Relaxed structures: Fm-3m TiN(100) on C2/m Nb2Se(001)

10 cells of TiN(100) on 4 of Nb2Se(001), with [01-3] along [010]; the film is strained by +4.6% and +2.4% in the plane and −1.2% along its normal. The learned potential PET-MAD placed the film on the substrate, for up to three pairs of terminations. DFT then relaxed up to 6 Å on each side of the interface, with the rest of the substrate held and the rest of the film rigid, and the same atoms of each slab alone.

The interface (60 N, 64 Nb, 32 Se and 60 Ti atoms), relaxed in r2SCAN+rVV10:
216
Lattice="-6.8528 0 0 0 -13.9953 0 0 0 43.2" pbc="T T F"
Se -3.431 -12.761 7.087
Se -0.004 -12.761 7.087
Se -5.144 -5.763 7.087
Se -1.717 -5.763 7.087
Nb -5.144 -10.77 7.308
Nb -1.718 -10.77 7.308
Nb -3.431 -3.773 7.308
Nb -0.004 -3.773 7.308
Se -3.43 -8.759 7.479
Se -0.004 -8.759 7.479
Se -5.143 -1.762 7.479
Se -1.717 -1.762 7.479
Nb -5.142 -13.51 9.13
Nb -1.715 -13.51 9.13
Nb -3.429 -6.512 9.13
Nb -0.002 -6.512 9.13
Nb -3.43 -11.076 9.35
Nb -0.004 -11.076 9.35
Nb -5.143 -4.078 9.35
Nb -1.717 -4.078 9.35
Nb -5.144 -8.776 9.539
Nb -1.717 -8.776 9.539
Nb -3.431 -1.779 9.539
Nb -0.004 -1.779 9.539
Nb -3.426 -13.385 11.456
Nb 0 -13.385 11.456
Nb -5.14 -6.387 11.456
Nb -1.713 -6.387 11.456
Nb -5.14 -11.154 11.647
Nb -1.713 -11.154 11.647
Nb -3.426 -4.156 11.647
Nb 0 -4.156 11.647
Nb -3.426 -8.759 11.861
Nb 0 -8.759 11.861
Nb -5.14 -1.761 11.861
Nb -1.713 -1.761 11.861
Se -5.14 -13.425 13.446
Se -1.713 -13.425 13.446
Se -3.426 -6.427 13.446
Se 0 -6.427 13.446
Se -5.14 -9.424 13.85
Se -1.713 -9.424 13.85
Se -3.426 -2.426 13.85
Se 0 -2.426 13.85
Nb -3.426 -11.425 14.011
Nb 0 -11.425 14.011
Nb -5.14 -4.427 14.011
Nb -1.713 -4.427 14.011
Nb -5.14 -10.387 16.297
Nb -1.713 -10.387 16.297
Nb -3.426 -3.39 16.297
Nb 0 -3.39 16.297
Se -3.426 -12.389 16.458
Se 0 -12.389 16.458
Se -5.14 -5.391 16.458
Se -1.713 -5.391 16.458
Se -3.426 -8.388 16.862
Se 0 -8.388 16.862
Se -5.14 -1.39 16.862
Se -1.713 -1.39 16.862
Nb -5.14 -13.053 18.447
Nb -1.713 -13.053 18.447
Nb -3.426 -6.056 18.447
Nb 0 -6.056 18.447
Nb -3.426 -10.659 18.66
Nb 0 -10.659 18.66
Nb -5.14 -3.661 18.66
Nb -1.713 -3.661 18.66
Nb -5.139 -8.427 18.849
Nb -1.706 -8.424 18.844
Nb -3.427 -1.427 18.852
Nb -0.001 -1.415 18.856
Nb -5.186 -5.967 20.745
Nb -1.775 -5.986 20.747
Nb -6.798 -12.978 20.768
Nb -3.406 -12.967 20.773
Nb -1.658 -10.758 20.931
Nb -0.052 -3.732 20.941
Nb -5.112 -10.738 20.966
Nb -3.473 -3.743 20.953
Nb -6.826 -8.343 21.068
Nb -3.405 -8.349 21.091
Nb -5.177 -1.343 21.11
Nb -1.769 -1.344 21.11
Se -1.626 -13.012 22.743
Se -0.065 -5.976 22.716
Se -5.075 -12.999 22.809
Se -3.575 -5.979 22.775
Se -1.644 -9.024 23.033
Se -4.97 -9.004 23.138
Se -3.52 -2.029 23.11
Se -0.144 -1.968 23.112
Nb -1.868 -4.039 23.242
Nb -6.652 -10.931 23.277
Nb -3.277 -11.08 23.373
Nb -5.362 -3.941 23.393
N -3.017 -11.646 25.586
N -2.751 -4.728 25.608
N -5.568 -3.444 25.608
N -0.234 -13.135 25.696
Ti -5.037 -12.365 25.687
N -5.818 -10.343 25.68
N -4.241 -7.522 25.744
Ti -0.663 -4.239 25.743
Ti -3.534 -2.658 25.679
N -4.334 -0.486 25.715
Ti -2.295 -13.837 25.785
Ti -1.013 -10.971 25.774
Ti -3.607 -9.474 25.782
N -1.584 -8.889 25.83
Ti -6.398 -8.234 25.806
Ti -2.183 -6.84 25.823
N -0.115 -6.195 25.751
Ti -4.864 -5.578 25.763
N -1.567 -1.771 25.763
Ti -6.403 -1.046 25.765
N -5.016 -12.401 27.738
Ti -3.002 -11.667 27.739
Ti -5.593 -3.365 27.702
N -3.584 -2.624 27.735
N -6.349 -1.209 27.738
N -2.268 -13.799 27.751
Ti -0.206 -13.06 27.783
N -0.911 -11.011 27.791
Ti -5.706 -10.347 27.771
N -3.638 -9.61 27.784
N -6.353 -8.231 27.782
Ti -4.288 -7.537 27.829
N -2.208 -6.816 27.787
Ti -0.128 -6.12 27.833
N -4.926 -5.429 27.771
Ti -2.871 -4.669 27.753
N -0.81 -4.031 27.764
Ti -1.534 -1.973 27.752
Ti -4.312 -0.529 27.76
Ti -1.558 -8.946 27.855
Ti -2.256 -13.814 29.841
N -5.647 -3.317 29.843
Ti -3.597 -2.616 29.848
Ti -6.347 -1.21 29.834
N -0.192 -13.121 29.876
Ti -4.981 -12.427 29.856
N -2.937 -11.72 29.856
Ti -0.878 -11.046 29.868
N -5.677 -10.319 29.869
Ti -3.624 -9.627 29.861
N -1.554 -8.917 29.909
Ti -6.339 -8.203 29.865
N -4.286 -7.518 29.896
Ti -2.246 -6.804 29.868
N -0.172 -6.117 29.899
Ti -4.95 -5.409 29.856
N -2.9 -4.714 29.862
Ti -0.844 -4.025 29.855
N -1.548 -1.915 29.863
N -4.298 -0.522 29.871
N -2.234 -13.816 31.934
N -4.975 -12.417 31.934
N -0.864 -11.017 31.934
N -3.605 -9.618 31.934
N -6.346 -8.218 31.934
N -2.234 -6.819 31.934
N -4.975 -5.419 31.934
N -0.864 -4.02 31.934
N -3.605 -2.62 31.934
N -6.346 -1.221 31.934
Ti -0.182 -13.115 31.956
Ti -2.923 -11.715 31.956
Ti -5.664 -10.316 31.956
Ti -1.552 -8.916 31.956
Ti -4.293 -7.516 31.956
Ti -0.182 -6.117 31.956
Ti -2.923 -4.717 31.956
Ti -5.664 -3.318 31.956
Ti -1.552 -1.918 31.956
Ti -4.293 -0.519 31.956
Ti -2.236 -13.816 34.018
N -0.179 -13.117 34.038
Ti -4.977 -12.416 34.018
N -2.92 -11.718 34.038
Ti -0.866 -11.017 34.018
N -5.661 -10.318 34.038
Ti -3.607 -9.617 34.018
N -1.549 -8.918 34.038
Ti -6.348 -8.218 34.018
N -4.29 -7.519 34.038
Ti -2.236 -6.818 34.018
N -0.179 -6.12 34.038
Ti -4.977 -5.419 34.018
N -2.92 -4.72 34.038
Ti -0.866 -4.019 34.018
N -5.661 -3.32 34.038
Ti -3.607 -2.62 34.018
N -1.549 -1.921 34.038
Ti -6.348 -1.22 34.018
N -4.29 -0.521 34.038
Ti -0.179 -13.117 35.987
Ti -2.92 -11.718 35.987
Ti -5.661 -10.318 35.987
Ti -1.549 -8.919 35.987
Ti -4.29 -7.519 35.987
Ti -0.179 -6.12 35.987
Ti -2.92 -4.72 35.987
Ti -5.661 -3.321 35.987
Ti -1.549 -1.921 35.987
Ti -4.29 -0.521 35.987
N -2.234 -13.815 36.137
N -4.975 -12.415 36.137
N -0.863 -11.016 36.137
N -3.604 -9.616 36.137
N -6.346 -8.217 36.137
N -2.234 -6.817 36.137
N -4.975 -5.418 36.137
N -0.863 -4.018 36.137
N -3.604 -2.619 36.137
N -6.346 -1.219 36.137

The strained slab of Fm-3m TiN(100) alone (60 N and 60 Ti atoms), relaxed in r2SCAN+rVV10:
120
Lattice="-6.8528 0 0 0 -13.9953 0 0 0 24" pbc="T T F"
N -0.191 -13.115 6.765
N -2.932 -11.716 6.765
N -5.673 -10.316 6.765
N -1.561 -8.916 6.765
N -4.302 -7.517 6.765
N -0.191 -6.117 6.765
N -2.932 -4.718 6.765
N -5.673 -3.318 6.765
N -1.561 -1.919 6.765
N -4.302 -0.519 6.765
Ti -2.246 -13.816 6.91
Ti -4.987 -12.416 6.91
Ti -0.875 -11.017 6.91
Ti -3.617 -9.617 6.91
Ti -6.358 -8.218 6.91
Ti -2.246 -6.818 6.91
Ti -4.987 -5.419 6.91
Ti -0.875 -4.019 6.91
Ti -3.617 -2.62 6.91
Ti -6.358 -1.22 6.91
N -2.246 -13.815 8.861
Ti -0.19 -13.115 8.892
N -4.987 -12.416 8.861
Ti -2.932 -11.716 8.892
N -0.875 -11.016 8.861
Ti -5.673 -10.316 8.892
N -3.617 -9.617 8.861
Ti -1.561 -8.917 8.892
N -6.358 -8.217 8.861
Ti -4.302 -7.517 8.892
N -2.246 -6.818 8.861
Ti -0.19 -6.117 8.892
N -4.987 -5.418 8.861
Ti -2.932 -4.718 8.892
N -0.875 -4.019 8.861
Ti -5.673 -3.318 8.892
N -3.617 -2.619 8.861
Ti -1.561 -1.919 8.892
N -6.358 -1.219 8.861
Ti -4.302 -0.519 8.892
Ti -2.246 -13.815 10.945
Ti -4.987 -12.415 10.945
Ti -0.876 -11.016 10.945
Ti -3.617 -9.616 10.945
Ti -6.358 -8.217 10.945
Ti -2.246 -6.817 10.945
Ti -4.987 -5.418 10.945
Ti -0.876 -4.018 10.945
Ti -3.617 -2.619 10.945
Ti -6.358 -1.219 10.945
N -0.19 -13.115 10.98
N -2.931 -11.716 10.98
N -5.672 -10.316 10.98
N -1.561 -8.917 10.98
N -4.302 -7.517 10.98
N -0.19 -6.118 10.98
N -2.931 -4.718 10.98
N -5.672 -3.319 10.98
N -1.561 -1.919 10.98
N -4.302 -0.52 10.98
N -2.244 -13.816 13.031
N -4.985 -12.416 13.031
N -0.873 -11.017 13.031
N -3.615 -9.617 13.031
N -6.356 -8.217 13.031
N -2.244 -6.818 13.031
N -4.985 -5.418 13.031
N -0.873 -4.019 13.031
N -3.615 -2.619 13.031
N -6.356 -1.22 13.031
Ti -0.192 -13.114 13.053
Ti -2.933 -11.714 13.053
Ti -5.674 -10.315 13.053
Ti -1.562 -8.915 13.053
Ti -4.303 -7.516 13.053
Ti -0.192 -6.116 13.053
Ti -2.933 -4.717 13.053
Ti -5.674 -3.317 13.053
Ti -1.562 -1.918 13.053
Ti -4.303 -0.518 13.053
Ti -2.246 -13.815 15.114
N -0.189 -13.116 15.134
Ti -4.987 -12.416 15.114
N -2.93 -11.717 15.134
Ti -0.876 -11.016 15.114
N -5.671 -10.317 15.134
Ti -3.617 -9.617 15.114
N -1.559 -8.918 15.134
Ti -6.358 -8.217 15.114
N -4.3 -7.518 15.134
Ti -2.246 -6.818 15.114
N -0.189 -6.119 15.134
Ti -4.987 -5.418 15.114
N -2.93 -4.719 15.134
Ti -0.876 -4.019 15.114
N -5.671 -3.32 15.134
Ti -3.617 -2.619 15.114
N -1.559 -1.92 15.134
Ti -6.358 -1.22 15.114
N -4.3 -0.521 15.134
Ti -0.189 -13.117 17.083
Ti -2.93 -11.717 17.083
Ti -5.671 -10.318 17.083
Ti -1.559 -8.918 17.083
Ti -4.3 -7.518 17.083
Ti -0.189 -6.119 17.083
Ti -2.93 -4.719 17.083
Ti -5.671 -3.32 17.083
Ti -1.559 -1.92 17.083
Ti -4.3 -0.521 17.083
N -2.244 -13.814 17.233
N -4.985 -12.415 17.233
N -0.873 -11.015 17.233
N -3.614 -9.616 17.233
N -6.355 -8.216 17.233
N -2.244 -6.816 17.233
N -4.985 -5.417 17.233
N -0.873 -4.017 17.233
N -3.614 -2.618 17.233
N -6.355 -1.218 17.233
